Relaxed structures: R-3m PtCoO2(0001) on Fm-3m NdSb(100)

15 cells of PtCoO2(0001) on 5 of NdSb(100), with [5-720] along [01-3]; the film is strained by +1.5% and −2.4% in the plane and +0.4% along its normal. The learned potential PET-MAD placed the film on the substrate, for up to three pairs of terminations. DFT then relaxed up to 6 Å on each side of the interface, with the rest of the substrate held and the rest of the film rigid, and the same atoms of each slab alone.

The interface (30 Co, 20 Nd, 60 O, 30 Pt and 20 Sb atoms), relaxed in r2SCAN+rVV10:
160
Lattice="4.5158 9.0317 0 -9.0317 4.5158 0 0 0 35.84" pbc="T T F"
Sb -0.003 0.017 6.816
Sb -4.519 4.532 6.816
Sb -0.003 4.532 6.816
Sb -4.519 9.048 6.816
Sb -0.003 9.048 6.816
Nd -2.258 2.276 6.971
Nd -6.774 6.792 6.971
Nd -2.258 6.792 6.971
Nd 2.258 6.792 6.971
Nd -2.258 11.307 6.971
Nd 0 0.011 10.131
Sb -2.262 2.27 10.148
Nd -4.516 4.527 10.131
Nd 0 4.527 10.131
Sb -6.778 6.786 10.148
Sb -2.262 6.786 10.148
Sb 2.254 6.786 10.148
Nd -4.516 9.043 10.131
Nd 0 9.043 10.131
Sb -2.262 11.302 10.148
Nd -2.256 2.258 13.341
Sb -9.015 4.511 13.312
Sb -4.529 4.524 13.313
Sb 0.01 4.522 13.296
Nd -6.767 6.773 13.307
Nd -2.267 6.778 13.346
Sb -4.513 9.033 13.332
Sb -0.012 9.031 13.3
Nd -2.262 11.294 13.308
Nd 2.269 6.773 13.354
Sb -2.245 2.24 16.422
Nd -0.009 0.078 16.512
Nd -4.488 4.397 16.506
Nd 0.131 4.535 16.491
Nd -0.108 8.969 16.5
Nd -4.52 9.028 16.559
Sb 2.361 6.844 16.73
Sb -6.717 6.729 16.838
Sb -2.366 6.679 16.767
Sb -2.298 11.305 16.833
Pt 0.472 1.698 18.932
Pt -4.965 2.824 18.928
Pt -3.092 5 18.947
Pt 3.11 8.556 18.944
Pt -2.242 2.266 18.97
Pt -0.51 4.287 19.029
Pt -5.867 5.574 19.002
Pt 1.32 6.441 19.035
Pt -1.281 7.113 19.043
Pt -3.972 7.581 18.964
Pt -6.72 8.289 18.962
Pt 0.539 9.291 19.031
Pt -2.28 9.776 18.965
Pt -5.027 10.491 18.957
Pt -3.133 12.495 18.997
O 0.452 1.654 21.119
O -2.241 2.26 21.127
O -4.935 2.857 21.123
O -3.14 4.947 21.132
O -5.837 5.546 21.115
O 1.349 6.464 21.143
O -1.307 7.08 21.147
O -4.054 7.681 21.119
O -6.753 8.299 21.102
O 3.176 8.597 21.135
O -2.244 9.757 21.105
O -4.946 10.383 21.122
O -3.166 12.515 21.111
O -0.426 4.377 21.211
O 0.46 9.176 21.208
Co -1.051 1.15 22.093
Co 0.756 3.26 22.104
Co -1.956 3.854 22.115
Co -4.66 4.45 22.09
Co -7.379 5.061 22.081
Co 2.564 5.359 22.088
Co -0.145 5.963 22.131
Co -2.864 6.563 22.088
Co -5.564 7.168 22.077
Co 1.653 8.078 22.116
Co -1.055 8.674 22.117
Co -3.767 9.275 22.084
Co 0.755 10.784 22.111
Co -1.959 11.384 22.072
Co -4.67 11.993 22.089
O -0.761 2.745 23.081
O -3.484 3.352 23.079
O -6.193 3.946 23.063
O -8.895 4.557 23.07
O 1.052 4.85 23.085
O -1.683 5.461 23.084
O -4.385 6.059 23.065
O -7.08 6.652 23.064
O 2.852 6.954 23.073
O 0.134 7.574 23.093
O -2.592 8.161 23.071
O -5.285 8.765 23.065
O 1.947 9.675 23.084
O -0.784 10.285 23.074
O -3.478 10.876 23.062
Pt -0.765 2.75 25.078
Pt -3.475 3.352 25.078
Pt -6.184 3.954 25.078
Pt -8.894 4.557 25.078
Pt 1.041 4.858 25.078
Pt -1.669 5.46 25.078
Pt -4.378 6.062 25.078
Pt -7.088 6.664 25.078
Pt 2.847 6.965 25.078
Pt 0.138 7.567 25.078
Pt -2.572 8.169 25.078
Pt -5.281 8.771 25.078
Pt 1.944 9.674 25.078
Pt -0.765 10.277 25.078
Pt -3.475 10.879 25.078
O -0.761 2.756 27.048
O -3.47 3.358 27.048
O -6.179 3.96 27.048
O -8.889 4.562 27.048
O 1.046 4.863 27.048
O -1.664 5.465 27.048
O -4.373 6.067 27.048
O -7.083 6.67 27.048
O 2.852 6.971 27.048
O 0.143 7.573 27.048
O -2.567 8.175 27.048
O -5.276 8.777 27.048
O 1.949 9.68 27.048
O -0.761 10.282 27.048
O -3.47 10.884 27.048
Co 0.424 1.645 28.053
Co -2.286 2.247 28.053
Co -4.995 2.849 28.053
Co -0.479 4.355 28.053
Co -3.189 4.957 28.053
Co -5.898 5.559 28.053
Co 1.327 6.462 28.053
Co -1.383 7.064 28.053
Co -4.092 7.666 28.053
Co -6.802 8.268 28.053
Co 3.133 8.569 28.053
Co 0.424 9.171 28.053
Co -2.286 9.774 28.053
Co -4.995 10.376 28.053
Co -3.189 12.483 28.053
O -1.093 1.139 28.929
O 0.714 3.247 28.929
O -1.996 3.849 28.929
O -4.705 4.451 28.929
O -7.415 5.053 28.929
O 2.52 5.354 28.929
O -0.189 5.956 28.929
O -2.899 6.559 28.929
O -5.608 7.161 28.929
O 1.617 8.064 28.929
O -1.093 8.666 28.929
O -3.802 9.268 28.929
O 0.714 10.773 28.929
O -1.996 11.375 28.929
O -4.705 11.977 28.929

The strained slab of R-3m PtCoO2(0001) alone (30 Co, 60 O and 30 Pt atoms), relaxed in r2SCAN+rVV10:
120
Lattice="4.5158 9.0317 0 -9.0317 4.5158 0 0 0 23.04" pbc="T T F"
Pt 0.465 1.646 6.604
Pt -2.245 2.248 6.604
Pt -4.954 2.85 6.604
Pt -0.438 4.355 6.604
Pt -3.148 4.957 6.604
Pt -5.857 5.559 6.604
Pt 1.368 6.463 6.604
Pt -1.342 7.064 6.604
Pt -4.051 7.667 6.604
Pt -6.761 8.269 6.604
Pt 3.174 8.57 6.604
Pt 0.465 9.172 6.604
Pt -2.245 9.774 6.604
Pt -4.954 10.376 6.604
Pt -3.148 12.483 6.604
O 0.467 1.645 8.655
O -2.243 2.247 8.655
O -4.952 2.849 8.655
O -0.437 4.355 8.655
O -3.146 4.957 8.655
O -5.856 5.559 8.655
O 1.369 6.462 8.655
O -1.34 7.064 8.655
O -4.05 7.666 8.655
O -6.759 8.268 8.655
O 3.176 8.569 8.655
O 0.466 9.171 8.655
O -2.243 9.774 8.655
O -4.952 10.376 8.655
O -3.146 12.483 8.655
Co -1.056 1.137 9.625
Co 0.75 3.245 9.625
Co -1.96 3.847 9.625
Co -4.669 4.449 9.625
Co -7.379 5.051 9.625
Co 2.556 5.352 9.625
Co -0.153 5.954 9.625
Co -2.863 6.556 9.625
Co -5.572 7.158 9.625
Co 1.653 8.062 9.625
Co -1.056 8.664 9.625
Co -3.766 9.266 9.625
Co 0.75 10.771 9.625
Co -1.96 11.373 9.625
Co -4.669 11.975 9.625
O -0.773 2.737 10.604
O -3.483 3.339 10.604
O -6.192 3.941 10.604
O -8.902 4.544 10.604
O 1.034 4.844 10.604
O -1.676 5.447 10.604
O -4.385 6.048 10.604
O -7.095 6.651 10.604
O 2.84 6.952 10.604
O 0.13 7.554 10.604
O -2.579 8.156 10.604
O -5.289 8.758 10.604
O 1.937 9.661 10.604
O -0.773 10.264 10.604
O -3.482 10.865 10.604
Pt -0.769 2.74 12.608
Pt -3.479 3.342 12.608
Pt -6.188 3.944 12.608
Pt -8.898 4.547 12.608
Pt 1.037 4.848 12.608
Pt -1.672 5.45 12.608
Pt -4.382 6.052 12.608
Pt -7.091 6.654 12.608
Pt 2.844 6.955 12.608
Pt 0.134 7.557 12.608
Pt -2.575 8.159 12.608
Pt -5.285 8.761 12.608
Pt 1.94 9.665 12.608
Pt -0.769 10.267 12.608
Pt -3.479 10.869 12.608
O -0.764 2.746 14.579
O -3.474 3.348 14.579
O -6.183 3.95 14.579
O -8.893 4.552 14.579
O 1.042 4.853 14.579
O -1.667 5.455 14.579
O -4.377 6.057 14.579
O -7.086 6.66 14.579
O 2.848 6.96 14.579
O 0.139 7.563 14.579
O -2.571 8.165 14.579
O -5.28 8.767 14.579
O 1.945 9.67 14.579
O -0.764 10.272 14.579
O -3.474 10.874 14.579
Co 0.42 1.635 15.583
Co -2.289 2.237 15.583
Co -4.999 2.839 15.583
Co -0.483 4.345 15.583
Co -3.192 4.947 15.583
Co -5.902 5.549 15.583
Co 1.323 6.452 15.583
Co -1.386 7.054 15.583
Co -4.096 7.656 15.583
Co -6.805 8.258 15.583
Co 3.13 8.559 15.583
Co 0.42 9.162 15.583
Co -2.289 9.764 15.583
Co -4.999 10.366 15.583
Co -3.192 12.473 15.583
O -1.096 1.129 16.46
O 0.71 3.237 16.46
O -1.999 3.839 16.46
O -4.709 4.441 16.46
O -7.418 5.043 16.46
O 2.517 5.344 16.46
O -0.193 5.946 16.46
O -2.902 6.548 16.46
O -5.612 7.151 16.46
O 1.613 8.054 16.46
O -1.096 8.656 16.46
O -3.806 9.258 16.46
O 0.71 10.763 16.46
O -1.999 11.365 16.46
O -4.709 11.967 16.46

The interface (30 Co, 20 Nd, 60 O, 30 Pt and 20 Sb atoms), relaxed in r2SCAN+rVV10:
160
Lattice="4.5158 9.0317 0 -9.0317 4.5158 0 0 0 35.84" pbc="T T F"
Sb -0.003 0.017 6.775
Sb -4.519 4.532 6.775
Sb -0.003 4.532 6.775
Sb -4.519 9.048 6.775
Sb -0.003 9.048 6.775
Nd -2.258 2.276 6.931
Nd -6.774 6.792 6.931
Nd -2.258 6.792 6.931
Nd 2.258 6.792 6.931
Nd -2.258 11.307 6.931
Nd 0 0.011 10.09
Sb -2.262 2.27 10.107
Nd -4.516 4.527 10.09
Nd 0 4.527 10.09
Sb -6.778 6.786 10.107
Sb -2.262 6.786 10.107
Sb 2.254 6.786 10.107
Nd -4.516 9.043 10.09
Nd 0 9.043 10.09
Sb -2.262 11.302 10.107
Nd -2.268 2.269 13.221
Nd -6.749 6.797 13.221
Nd 2.27 6.794 13.235
Sb -4.515 4.523 13.291
Nd -2.249 6.782 13.3
Nd -2.262 11.297 13.292
Sb -9.018 4.524 13.352
Sb -0.003 4.53 13.352
Sb -4.48 9.037 13.391
Sb -0.034 9.039 13.38
Sb -6.951 6.59 16.245
Sb -2.238 2.207 16.25
Sb 2.141 6.654 16.258
Nd -4.579 4.403 16.652
Sb -2.412 6.782 16.847
Sb -2.292 11.068 16.844
Nd -0.104 4.388 17.125
Nd -4.922 8.908 17.105
Nd 0.242 8.972 17.11
Nd 4.442 8.958 17.106
O -4.6 4.432 18.946
O -0.96 1.078 19.025
O 0.81 3.246 19.009
O -1.839 3.846 18.979
O -7.356 5.007 18.995
O -0.068 5.905 19.013
O -2.742 6.553 18.973
O -5.472 7.189 18.994
O 1.69 8.075 18.99
O -0.991 8.642 19.042
O -6.356 9.803 19.017
O 0.789 10.696 18.979
O -1.924 11.331 18.967
O -4.599 11.984 19.016
O -3.704 9.24 19.057
Co -3.4 3.308 19.942
Co -0.697 2.713 19.994
Co -6.132 3.933 19.96
Co -8.827 4.523 20.05
Co 1.126 4.816 20.012
Co -1.585 5.411 19.998
Co -4.313 6.034 19.959
Co -7.02 6.63 19.96
Co 2.906 6.935 19.978
Co 0.207 7.524 20.009
Co -2.501 8.139 20.018
Co 2.002 9.639 19.993
Co -0.704 10.24 20.003
Co -3.427 10.852 20.012
Co -5.213 8.73 20.061
O -4.926 2.824 20.937
O -3.132 4.904 20.938
O -5.827 5.521 20.935
O 0.502 1.618 20.975
O -2.231 2.217 20.953
O -0.412 4.311 20.974
O 1.402 6.422 20.969
O -1.318 7.02 20.979
O -4.01 7.596 20.979
O -6.74 8.208 20.981
O 3.175 8.524 20.98
O 0.477 9.136 20.974
O -2.24 9.738 20.983
O -4.94 10.365 20.987
O -3.101 12.44 20.976
Pt -4.923 2.815 22.946
Pt -3.122 4.91 22.946
Pt -5.826 5.519 22.947
Pt 0.497 1.611 22.962
Pt -2.22 2.216 22.952
Pt -0.411 4.315 22.962
Pt 1.399 6.425 22.962
Pt -1.311 7.025 22.965
Pt -4.014 7.61 22.966
Pt -6.732 8.222 22.966
Pt 3.192 8.531 22.964
Pt 0.486 9.137 22.962
Pt -2.227 9.735 22.967
Pt -4.93 10.353 22.969
Pt -3.107 12.444 22.964
O 0.497 1.608 24.957
O -2.213 2.21 24.957
O -4.922 2.812 24.957
O -0.406 4.318 24.957
O -3.116 4.92 24.957
O -5.825 5.522 24.957
O 1.4 6.425 24.957
O -1.309 7.027 24.957
O -4.019 7.629 24.957
O -6.728 8.231 24.957
O 3.206 8.532 24.957
O 0.497 9.135 24.957
O -2.213 9.737 24.957
O -4.922 10.339 24.957
O -3.116 12.446 24.957
Co -1.027 1.1 25.925
Co 0.779 3.208 25.925
Co -1.931 3.81 25.925
Co -4.64 4.412 25.925
Co -7.35 5.014 25.925
Co 2.585 5.315 25.925
Co -0.124 5.917 25.925
Co -2.834 6.519 25.925
Co -5.543 7.121 25.925
Co 1.682 8.025 25.925
Co -1.027 8.627 25.925
Co -3.737 9.229 25.925
Co 0.779 10.734 25.925
Co -1.931 11.336 25.925
Co -4.64 11.938 25.925
O -0.742 2.701 26.867
O -3.452 3.303 26.867
O -6.161 3.905 26.867
O -8.871 4.507 26.867
O 1.064 4.808 26.867
O -1.645 5.41 26.867
O -4.355 6.012 26.867
O -7.064 6.614 26.867
O 2.87 6.915 26.867
O 0.161 7.518 26.867
O -2.549 8.12 26.867
O -5.258 8.722 26.867
O 1.967 9.625 26.867
O -0.742 10.227 26.867
O -3.452 10.829 26.867
Pt -0.736 2.724 28.98
Pt -3.446 3.326 28.98
Pt -6.155 3.928 28.98
Pt -8.864 4.53 28.98
Pt 1.07 4.831 28.98
Pt -1.639 5.434 28.98
Pt -4.349 6.036 28.98
Pt -7.058 6.638 28.98
Pt 2.877 6.939 28.98
Pt 0.167 7.541 28.98
Pt -2.542 8.143 28.98
Pt -5.252 8.745 28.98
Pt 1.973 9.648 28.98
Pt -0.736 10.25 28.98
Pt -3.446 10.852 28.98

The strained slab of R-3m PtCoO2(0001) alone (30 Co, 60 O and 30 Pt atoms), relaxed in r2SCAN+rVV10:
120
Lattice="4.5158 9.0317 0 -9.0317 4.5158 0 0 0 23.04" pbc="T T F"
O -0.986 1.116 6.553
O 0.82 3.223 6.553
O -1.89 3.825 6.553
O -4.599 4.428 6.553
O -7.309 5.03 6.553
O 2.626 5.331 6.553
O -0.083 5.933 6.553
O -2.793 6.535 6.553
O -5.502 7.137 6.553
O 1.723 8.04 6.553
O -0.986 8.642 6.553
O -3.696 9.245 6.553
O 0.82 10.75 6.553
O -1.89 11.352 6.553
O -4.599 11.954 6.553
Co -0.698 2.717 7.442
Co -3.407 3.319 7.442
Co -6.117 3.922 7.442
Co -8.826 4.524 7.442
Co 1.109 4.825 7.442
Co -1.601 5.427 7.442
Co -4.31 6.029 7.442
Co -7.02 6.631 7.442
Co 2.915 6.932 7.442
Co 0.206 7.534 7.442
Co -2.504 8.136 7.442
Co -5.214 8.739 7.442
Co 2.012 9.642 7.442
Co -0.698 10.244 7.442
Co -3.407 10.846 7.442
O 0.487 1.607 8.453
O -2.223 2.209 8.453
O -4.932 2.811 8.453
O -0.416 4.316 8.453
O -3.126 4.919 8.453
O -5.835 5.521 8.453
O 1.39 6.424 8.453
O -1.32 7.026 8.453
O -4.029 7.628 8.453
O -6.739 8.23 8.453
O 3.196 8.531 8.453
O 0.487 9.134 8.453
O -2.223 9.736 8.453
O -4.932 10.338 8.453
O -3.126 12.445 8.453
Pt 0.491 1.607 10.433
Pt -2.219 2.209 10.433
Pt -4.928 2.811 10.433
Pt -0.413 4.316 10.433
Pt -3.122 4.918 10.433
Pt -5.832 5.521 10.433
Pt 1.394 6.424 10.433
Pt -1.316 7.026 10.433
Pt -4.025 7.628 10.433
Pt -6.735 8.23 10.433
Pt 3.2 8.531 10.433
Pt 0.491 9.133 10.433
Pt -2.219 9.735 10.433
Pt -4.928 10.337 10.433
Pt -3.122 12.445 10.433
O 0.491 1.607 12.437
O -2.219 2.209 12.437
O -4.928 2.811 12.437
O -0.413 4.316 12.437
O -3.122 4.918 12.437
O -5.832 5.52 12.437
O 1.394 6.423 12.437
O -1.316 7.026 12.437
O -4.025 7.628 12.437
O -6.735 8.23 12.437
O 3.2 8.531 12.437
O 0.491 9.133 12.437
O -2.219 9.735 12.437
O -4.928 10.337 12.437
O -3.122 12.445 12.437
Co -1.034 1.099 13.406
Co 0.773 3.206 13.406
Co -1.937 3.808 13.406
Co -4.646 4.41 13.406
Co -7.356 5.012 13.406
Co 2.579 5.314 13.406
Co -0.131 5.916 13.406
Co -2.84 6.518 13.406
Co -5.55 7.12 13.406
Co 1.676 8.023 13.406
Co -1.034 8.625 13.406
Co -3.743 9.227 13.406
Co 0.773 10.732 13.406
Co -1.937 11.335 13.406
Co -4.646 11.937 13.406
O -0.749 2.699 14.347
O -3.458 3.301 14.347
O -6.168 3.903 14.347
O -8.877 4.505 14.347
O 1.058 4.806 14.347
O -1.652 5.409 14.347
O -4.361 6.011 14.347
O -7.071 6.613 14.347
O 2.864 6.914 14.347
O 0.154 7.516 14.347
O -2.555 8.118 14.347
O -5.265 8.72 14.347
O 1.961 9.623 14.347
O -0.749 10.225 14.347
O -3.458 10.827 14.347
Pt -0.742 2.722 16.46
Pt -3.452 3.325 16.46
Pt -6.161 3.927 16.46
Pt -8.871 4.529 16.46
Pt 1.064 4.83 16.46
Pt -1.646 5.432 16.46
Pt -4.355 6.034 16.46
Pt -7.065 6.636 16.46
Pt 2.87 6.937 16.46
Pt 0.161 7.539 16.46
Pt -2.549 8.141 16.46
Pt -5.258 8.743 16.46
Pt 1.967 9.647 16.46
Pt -0.742 10.249 16.46
Pt -3.452 10.851 16.46
